Relaxed structures from a DFT study of the etch step (*O)SiF3 + HF(g) + H2O(g) → *OH + H2O(g) + SiF4(g) (HF breaking the last Si-O back bond, with H2O as the proton's relay; once the site has reacted with 1 HF) on α-quartz SiO2(0001) with 9.7 F per nm²

They can include metastable forms, forms that only their symmetry keeps from distorting, and reference structures, such as a clean host or a free molecule. Many lattices were held, and may come from another functional. Learned potentials proposed many of the starting structures, and made any amorphous part.

A slab (12 F, 16 H, 70 O and 34 Si atoms), relaxed in r2SCAN+rVV10 with the first 56 atoms held:
132
Lattice="12.8783 0 0 -6.4392 11.153 0 0 0 27.5" pbc="T T F"
O 4.898 0.035 6
H 0.004 0.703 6.009
O 0.299 1.628 6
H 8.283 2.296 6.009
O 8.578 3.221 6
H 3.683 3.89 6.009
O 3.978 4.815 6
H -0.916 5.483 6.009
O -0.621 6.408 6
H 7.363 7.076 6.009
O 7.658 8.001 6
H 2.764 8.669 6.009
O 3.058 9.595 6
H -1.836 10.263 6.009
H 6.634 0.006 6.192
H 2.035 1.599 6.192
H 10.314 3.192 6.192
H 5.714 4.786 6.192
H 1.115 6.379 6.192
H -3.484 7.972 6.192
H 4.794 9.565 6.192
O 7.541 0.274 6.441
O 2.942 1.867 6.441
O -1.658 3.46 6.441
O 6.621 5.053 6.441
O 2.022 6.647 6.441
O -2.578 8.24 6.441
O 5.701 9.833 6.441
Si 4.106 0.968 7.098
Si -0.493 2.562 7.098
Si 7.786 4.155 7.098
Si 3.187 5.748 7.098
Si -1.413 7.341 7.098
Si 6.866 8.935 7.098
Si 2.267 10.528 7.098
O 9.677 0.513 7.697
O 5.077 2.107 7.697
O 0.478 3.7 7.697
O 8.757 5.293 7.697
O 4.157 6.887 7.697
O -0.442 8.48 7.697
O -5.042 10.073 7.697
O -0.869 1.538 8.291
O 7.41 3.131 8.291
O 2.81 4.724 8.291
O -1.789 6.317 8.291
O 6.49 7.911 8.291
O 1.891 9.504 8.291
O -2.709 11.097 8.291
Si 10.744 0.739 8.89
Si 6.144 2.333 8.89
Si 1.545 3.926 8.89
Si -3.054 5.519 8.89
Si 5.225 7.113 8.89
Si 0.625 8.706 8.89
Si -3.974 10.299 8.89
O 6.662 0.921 9.474
O 2.051 2.521 9.5
O 10.318 4.112 9.503
O 5.724 5.705 9.497
O 1.125 7.295 9.492
O -3.469 8.892 9.493
O 4.798 10.481 9.496
O 10.041 1.575 10.084
O 5.447 3.168 10.084
O 0.841 4.759 10.083
O 9.122 6.371 10.084
O 4.503 7.943 10.075
O -0.078 9.541 10.081
O -4.682 11.139 10.077
Si 1.723 1.477 10.693
Si 9.977 3.068 10.689
Si 5.388 4.661 10.686
Si 0.795 6.254 10.684
Si -3.793 7.866 10.698
Si 4.435 9.436 10.675
Si -0.146 11.044 10.666
O 4.816 0.18 11.223
O 0.244 1.755 11.287
O 8.506 3.329 11.293
O 3.916 4.921 11.291
O -0.677 6.511 11.292
O 7.638 8.183 11.339
O 2.959 9.715 11.261
O 7.36 0.076 11.872
O 2.786 1.645 11.895
O -1.825 3.25 11.885
O 6.467 4.856 11.874
O 1.874 6.434 11.874
O -2.705 8.045 11.881
O 5.489 9.6 11.888
Si 4.104 0.91 12.494
Si -0.498 2.557 12.477
Si 7.773 4.14 12.488
Si 3.182 5.72 12.49
Si -1.395 7.331 12.485
Si 6.833 8.954 12.505
Si 2.241 10.526 12.465
O 9.672 0.507 13.058
O 5.098 2.045 13.088
O 0.455 3.693 13.109
O 8.759 5.273 13.083
O 4.156 6.849 13.106
O -0.401 8.442 13.097
O -5.124 10.151 13.114
H -3.405 10.458 13.58
O -0.859 1.509 13.663
O 7.399 3.133 13.687
O 2.805 4.692 13.676
O -1.792 6.325 13.685
O 6.475 7.916 13.688
O 1.906 9.518 13.678
H -5.572 10.769 13.706
O -2.622 11.024 13.681
Si 10.771 0.664 14.217
Si 6.207 2.209 14.238
Si 1.587 3.829 14.249
Si -3.015 5.453 14.238
Si 5.277 7.015 14.248
Si 0.718 8.604 14.242
F 1.311 7.198 14.636
F 6.82 0.82 14.654
F 2.103 2.403 14.673
F 10.413 4.053 14.702
F 5.858 5.611 14.663
F 4.912 10.415 14.656
F 10.146 1.324 15.487
F 5.573 2.842 15.521
F 0.973 4.492 15.527
F 9.221 6.156 15.482
F 4.643 7.654 15.528
F 0.096 9.216 15.538

A slab (12 F, 16 H, 70 O and 34 Si atoms), relaxed in r2SCAN+rVV10 with the first 56 atoms held:
132
Lattice="12.8783 0 0 -6.4392 11.153 0 0 0 27.5" pbc="T T F"
O 4.898 0.035 6
H 0.004 0.703 6.009
O 0.299 1.628 6
H 8.283 2.296 6.009
O 8.578 3.222 6
H 3.683 3.89 6.009
O 3.978 4.815 6
H -0.916 5.483 6.009
O -0.621 6.408 6
H 7.363 7.076 6.009
O 7.658 8.001 6
H 2.764 8.669 6.009
O 3.058 9.595 6
H -1.836 10.263 6.009
H 6.634 0.006 6.192
H 2.035 1.599 6.192
H 10.314 3.192 6.192
H 5.714 4.786 6.192
H 1.115 6.379 6.192
H -3.484 7.972 6.192
H 4.794 9.565 6.192
O 7.541 0.274 6.441
O 2.942 1.867 6.441
O -1.658 3.46 6.441
O 6.621 5.054 6.441
O 2.022 6.647 6.441
O -2.578 8.24 6.441
O 5.701 9.833 6.441
Si 4.106 0.968 7.098
Si -0.493 2.562 7.098
Si 7.786 4.155 7.098
Si 3.186 5.748 7.098
Si -1.413 7.342 7.098
Si 6.866 8.935 7.098
Si 2.267 10.528 7.098
O 9.677 0.514 7.697
O 5.077 2.107 7.697
O 0.478 3.7 7.697
O 8.757 5.293 7.697
O 4.157 6.887 7.697
O -0.442 8.48 7.697
O -5.042 10.073 7.697
O -0.869 1.538 8.291
O 7.41 3.131 8.291
O 2.81 4.724 8.291
O -1.789 6.317 8.291
O 6.49 7.911 8.291
O 1.891 9.504 8.291
O -2.709 11.097 8.291
Si 10.744 0.739 8.89
Si 6.144 2.333 8.89
Si 1.545 3.926 8.89
Si -3.054 5.519 8.89
Si 5.224 7.113 8.89
Si 0.625 8.706 8.89
Si -3.974 10.299 8.89
O 6.662 0.922 9.474
O 2.049 2.52 9.501
O 10.318 4.111 9.501
O 5.724 5.705 9.496
O 1.124 7.295 9.494
O -3.469 8.891 9.492
O 4.799 10.48 9.495
O 10.043 1.574 10.086
O 5.447 3.168 10.085
O 0.841 4.76 10.084
O 9.123 6.37 10.086
O 4.504 7.943 10.076
O -0.077 9.542 10.082
O -4.681 11.138 10.079
Si 1.724 1.476 10.695
Si 9.979 3.068 10.689
Si 5.389 4.661 10.687
Si 0.795 6.254 10.685
Si -3.792 7.865 10.697
Si 4.437 9.436 10.676
Si -0.144 11.044 10.667
O 4.818 0.182 11.225
O 0.245 1.752 11.292
O 8.509 3.328 11.297
O 3.919 4.921 11.294
O -0.675 6.51 11.296
O 7.638 8.181 11.338
O 2.961 9.715 11.263
O 7.363 0.077 11.872
O 2.79 1.647 11.895
O -1.82 3.253 11.882
O 6.47 4.857 11.873
O 1.876 6.435 11.874
O -2.703 8.047 11.879
O 5.493 9.601 11.886
Si 4.107 0.913 12.495
Si -0.496 2.56 12.478
Si 7.776 4.141 12.489
Si 3.183 5.722 12.491
Si -1.394 7.334 12.486
Si 6.835 8.952 12.505
Si 2.244 10.527 12.466
O 9.675 0.507 13.06
O 5.1 2.049 13.09
O 0.46 3.696 13.107
O 8.761 5.275 13.084
O 4.156 6.852 13.107
O -0.401 8.446 13.096
O -5.117 10.145 13.115
H -3.392 10.451 13.573
O -0.863 1.521 13.669
O 7.4 3.136 13.69
O 2.807 4.696 13.68
O -1.794 6.332 13.688
O 6.475 7.918 13.69
O 1.907 9.519 13.68
H -5.549 10.734 13.746
O -2.619 11.029 13.684
Si 10.774 0.665 14.219
Si 6.209 2.212 14.24
Si -3.013 5.454 14.239
Si 0.717 8.608 14.242
Si 1.588 3.831 14.25
Si 5.278 7.016 14.25
F 1.307 7.201 14.637
F 6.823 0.822 14.654
F 2.106 2.407 14.675
F 10.418 4.054 14.699
F 5.857 5.612 14.666
F 4.923 10.418 14.653
F 10.144 1.314 15.493
F 5.575 2.841 15.525
F 0.972 4.493 15.527
F 9.222 6.151 15.486
F 4.644 7.657 15.53
F 0.094 9.22 15.537

A slab (12 F, 16 H, 70 O and 34 Si atoms), relaxed in r2SCAN+rVV10 with the first 56 atoms held:
132
Lattice="12.8783 0 0 -6.4392 11.153 0 0 0 27.5" pbc="T T F"
O 4.898 0.035 6
H 0.004 0.703 6.009
O 0.299 1.628 6
H 8.283 2.296 6.009
O 8.578 3.221 6
H 3.683 3.89 6.009
O 3.978 4.815 6
H -0.916 5.483 6.009
O -0.621 6.408 6
H 7.363 7.076 6.009
O 7.658 8.001 6
H 2.764 8.669 6.009
O 3.058 9.595 6
H -1.836 10.263 6.009
H 6.634 0.006 6.192
H 2.035 1.599 6.192
H 10.314 3.192 6.192
H 5.714 4.786 6.192
H 1.115 6.379 6.192
H -3.484 7.972 6.192
H 4.794 9.565 6.192
O 7.541 0.274 6.441
O 2.942 1.867 6.441
O -1.658 3.46 6.441
O 6.621 5.053 6.441
O 2.022 6.647 6.441
O -2.578 8.24 6.441
O 5.701 9.833 6.441
Si 4.106 0.968 7.098
Si -0.493 2.562 7.098
Si 7.786 4.155 7.098
Si 3.187 5.748 7.098
Si -1.413 7.341 7.098
Si 6.866 8.935 7.098
Si 2.267 10.528 7.098
O 9.677 0.513 7.697
O 5.077 2.107 7.697
O 0.478 3.7 7.697
O 8.757 5.293 7.697
O 4.157 6.887 7.697
O -0.442 8.48 7.697
O -5.042 10.073 7.697
O -0.869 1.538 8.291
O 7.41 3.131 8.291
O 2.81 4.724 8.291
O -1.789 6.317 8.291
O 6.49 7.911 8.291
O 1.891 9.504 8.291
O -2.709 11.097 8.291
Si 10.744 0.739 8.89
Si 6.144 2.333 8.89
Si 1.545 3.926 8.89
Si -3.054 5.519 8.89
Si 5.225 7.113 8.89
Si 0.625 8.706 8.89
Si -3.974 10.299 8.89
O 6.627 0.918 9.496
O 2.036 2.516 9.496
O 10.328 4.111 9.492
O 5.728 5.701 9.484
O 1.129 7.297 9.491
O -3.471 8.89 9.491
O 4.794 10.476 9.484
O 10.055 1.579 10.091
O 5.448 3.169 10.087
O 0.851 4.765 10.088
O 9.125 6.361 10.086
O 4.506 7.94 10.076
O -0.079 9.537 10.087
O -4.672 11.14 10.079
Si 1.715 1.475 10.694
Si 10.009 3.074 10.691
Si 5.4 4.667 10.682
Si 0.806 6.26 10.688
Si -3.812 7.858 10.691
Si 4.45 9.436 10.676
Si -0.139 11.03 10.69
O 4.834 0.127 11.316
O 0.247 1.741 11.307
O 8.54 3.338 11.302
O 3.935 4.934 11.299
O -0.663 6.524 11.299
O 7.606 8.139 11.307
O 2.971 9.71 11.265
O 7.383 0.079 11.874
O 2.815 1.683 11.864
O -1.783 3.276 11.874
O 6.491 4.861 11.859
O 1.893 6.452 11.872
O -2.72 8.045 11.875
O 5.507 9.616 11.874
Si 4.115 0.969 12.491
Si -0.482 2.553 12.498
Si 7.802 4.165 12.478
Si 3.211 5.757 12.489
Si -1.399 7.35 12.477
Si 6.874 9.001 12.48
Si 2.265 10.527 12.468
O -5.159 10.256 12.997
O 9.685 0.51 13.061
O 5.088 2.114 13.097
O 0.514 3.67 13.112
O 8.778 5.301 13.08
O 4.192 6.888 13.089
O -0.417 8.479 13.084
H -4.231 10.229 13.288
O -0.89 1.567 13.707
O 7.423 3.161 13.686
O 2.834 4.741 13.689
O -1.78 6.354 13.692
O 6.52 7.972 13.683
O 1.907 9.52 13.68
O -2.696 11.058 13.678
Si 10.777 0.665 14.235
Si 6.221 2.263 14.233
Si 1.647 3.825 14.242
Si -3.002 5.478 14.241
Si 5.327 7.059 14.224
Si 0.705 8.621 14.231
H 3.459 0.297 14.513
F 6.782 0.849 14.643
F 2.245 2.414 14.64
F 5.908 5.646 14.617
F 1.267 7.206 14.634
F 10.422 4.079 14.708
F 4.888 10.411 14.672
F 10.115 1.31 15.499
F 5.581 2.881 15.522
F 1.029 4.423 15.548
F 9.23 6.182 15.482
F 4.685 7.659 15.52
F 0.077 9.245 15.522
